Relaxed structures: R-3m Sr2NI(0001) on R-3c Al2O3(0001)

4 cells of Sr2NI(0001) on 3 of Al2O3(0001), with [2-1-10] along [10-10]; the film is strained by +2.8% and +2.8% in the plane and −1.3% along its normal. The learned potential PET-MAD placed the film on the substrate, for up to three pairs of terminations. DFT then relaxed up to 6 Å on each side of the interface, with the rest of the substrate held and the rest of the film rigid, and the same atoms of each slab alone.

The interface (48 Al, 12 I, 12 N, 72 O and 24 Sr atoms), relaxed in r2SCAN+rVV10:
168
Lattice="0 8.2256 0 -7.1236 -4.1128 0 0 0 56" pbc="T T F"
Al -2.374 -1.37 7.545
Al -4.748 2.742 7.545
Al 0.001 2.742 7.545
O -6.32 -2.845 7.738
O -4.053 -1.332 7.737
O -6.249 0.062 7.738
O -1.5 0.062 7.738
O -3.945 1.268 7.738
O -6.427 2.781 7.737
O -1.678 2.781 7.737
O -3.874 4.175 7.738
O -1.571 5.381 7.738
Al -2.374 1.37 8.621
Al -4.749 5.483 8.621
Al 0 5.483 8.621
Al -4.749 0 8.884
Al 0 0 8.884
Al -2.374 4.112 8.884
O -5.489 -1.463 9.884
O -3.112 0.089 9.885
O -5.646 1.371 9.886
O -0.896 1.371 9.886
O -3.115 2.649 9.884
O -5.486 4.202 9.885
O -0.737 4.202 9.885
O -3.271 5.484 9.886
O -0.74 6.762 9.884
Al -4.749 2.741 10.759
Al 0 2.741 10.759
Al -2.374 6.854 10.759
Al -4.749 -2.742 11.216
Al -2.375 1.371 11.216
Al 0 5.484 11.216
O -6.396 -2.631 12.062
O -3.829 -1.371 12.062
O -6.396 -0.111 12.062
O -1.647 -0.111 12.062
O -4.022 1.482 12.062
O -6.203 2.742 12.062
O -1.454 2.742 12.062
O -4.022 4.001 12.062
O -1.647 5.595 12.062
Al -4.749 0 12.9
Al 0 0 12.9
Al -2.374 4.113 12.9
Al -2.374 -1.371 13.383
Al -4.749 2.742 13.383
Al 0 2.742 13.383
O -5.476 -1.259 14.221
O -3.295 0 14.221
O -5.476 1.26 14.221
O -0.727 1.259 14.221
O -3.102 2.853 14.221
O -5.669 4.113 14.221
O -0.92 4.113 14.221
O -3.102 5.372 14.221
O -0.727 6.966 14.221
Al -4.749 -2.742 15.059
Al -2.374 1.371 15.059
Al 0 5.484 15.059
Al -4.749 0 15.541
Al 0 0 15.541
Al -2.374 4.113 15.541
O -6.203 -2.742 16.379
O -4.022 -1.482 16.379
O -6.396 0.111 16.379
O -1.647 0.111 16.379
O -3.829 1.371 16.379
O -6.396 2.63 16.379
O -1.647 2.631 16.379
O -4.022 4.224 16.379
O -1.454 5.484 16.379
Al -2.374 -1.371 17.218
Al -4.749 2.742 17.218
Al 0 2.742 17.218
Al -4.749 -2.742 17.7
Al -2.374 1.371 17.7
Al 0 5.484 17.7
O -5.669 -1.371 18.538
O -3.102 -0.111 18.538
O -5.476 1.482 18.538
O -0.727 1.482 18.538
O -3.295 2.742 18.538
O -5.476 4.001 18.538
O -0.727 4.001 18.538
O -3.102 5.595 18.538
O -0.92 6.855 18.538
Al -4.756 -0.011 19.389
Al -0.004 0.011 19.394
Al -2.364 4.112 19.384
Al -4.75 2.739 19.807
Al -2.373 -1.37 19.854
Al -0.001 2.743 19.854
O -6.389 -2.841 20.71
O -4.019 -1.267 20.7
O -6.22 0.005 20.705
O -1.465 0.005 20.722
O -6.357 2.826 20.749
O -1.642 2.831 20.709
O -3.875 4.087 20.732
O -1.634 5.38 20.698
O -4.016 1.31 20.752
Al -4.76 -2.731 21.716
Al -2.355 1.372 21.746
Al -0.009 5.47 21.729
Al -4.747 -0.012 21.992
Al -0.01 0.012 22.009
Al -2.364 4.109 21.978
Al -4.75 2.739 22.717
O -3.248 5.429 22.806
O -5.449 -1.416 22.855
O -3.17 0.089 22.871
O -5.628 1.296 22.866
O -0.86 1.328 22.902
O -3.062 2.705 22.871
O -5.557 4.222 22.87
O -0.808 4.211 22.859
O -0.71 6.815 22.869
Al -7.112 -1.352 23.173
Al -2.382 6.84 23.154
I -2.79 6.039 25.946
I -6.551 -0.467 25.95
Sr -4.124 -0.338 28.243
Sr -0.519 5.808 28.244
Sr -0.507 1.763 28.329
Sr -4.027 3.893 28.274
N -5.243 1.789 29.524
N -5.266 -2.37 29.582
N -1.692 -0.287 29.595
N -1.709 3.802 29.582
Sr -2.903 1.748 30.841
Sr -6.446 3.794 30.841
Sr -6.448 -0.301 30.865
Sr -2.872 5.893 30.867
I -4.073 -0.303 33.355
I -0.511 1.753 33.355
I -4.073 3.81 33.355
I -0.511 5.866 33.355
Sr -5.26 -2.359 35.865
Sr -1.698 -0.303 35.865
Sr -5.26 1.753 35.865
Sr -1.698 3.81 35.865
N -6.447 -0.301 37.16
N -2.885 1.755 37.16
N -6.447 3.811 37.16
N -2.885 5.868 37.16
Sr -4.072 -0.302 38.455
Sr -0.51 1.754 38.455
Sr -4.072 3.811 38.455
Sr -0.51 5.867 38.455
I -5.26 -2.359 40.966
I -1.698 -0.303 40.966
I -5.26 1.753 40.966
I -1.698 3.81 40.966
Sr -6.455 -0.317 43.445
Sr -2.893 5.852 43.445
Sr -2.872 1.771 43.48
Sr -6.434 3.828 43.48
N -4.065 -0.288 44.718
N -0.503 5.881 44.718
N -0.526 1.724 44.768
N -4.088 3.781 44.768
Sr -1.724 -0.355 46.003
Sr -5.286 1.701 46.003
Sr -5.217 -2.287 46.099
Sr -1.655 3.882 46.099
I -6.42 -0.255 48.403
I -2.858 5.914 48.403

The strained slab of R-3m Sr2NI(0001) alone (12 I, 12 N and 24 Sr atoms), relaxed in r2SCAN+rVV10:
48
Lattice="0 8.2256 0 -7.1236 -4.1128 0 0 0 35.84" pbc="T T F"
I -6.478 -0.387 6.676
I -2.914 5.787 6.676
Sr -4.113 -0.403 8.993
Sr -0.551 5.766 8.993
Sr -0.478 1.78 9.086
Sr -4.04 3.837 9.086
N -1.689 -0.313 10.317
N -5.25 1.743 10.315
N -5.269 -2.4 10.356
N -1.705 3.769 10.357
Sr -6.437 -0.314 11.634
Sr -2.897 1.704 11.6
Sr -6.459 3.761 11.599
Sr -2.874 5.856 11.634
I -4.074 -0.329 14.116
I -0.512 1.727 14.116
I -4.074 3.784 14.116
I -0.512 5.84 14.116
Sr -5.261 -2.386 16.626
Sr -1.699 -0.329 16.626
Sr -5.261 1.727 16.626
Sr -1.699 3.784 16.626
N -6.448 -0.328 17.921
N -2.886 1.729 17.921
N -6.448 3.785 17.921
N -2.886 5.842 17.921
Sr -4.073 -0.328 19.216
Sr -0.511 1.728 19.216
Sr -4.073 3.785 19.216
Sr -0.511 5.841 19.216
I -5.261 -2.386 21.727
I -1.699 -0.329 21.727
I -5.261 1.727 21.727
I -1.699 3.784 21.727
Sr -6.456 -0.343 24.206
Sr -2.873 1.745 24.241
Sr -6.435 3.801 24.241
Sr -2.894 5.826 24.206
N -4.066 -0.314 25.479
N -0.527 1.698 25.529
N -4.089 3.754 25.529
N -0.504 5.855 25.479
Sr -1.726 -0.382 26.764
Sr -5.287 1.675 26.764
Sr -5.218 -2.313 26.86
Sr -1.656 3.856 26.86
I -6.421 -0.281 29.164
I -2.859 5.888 29.164
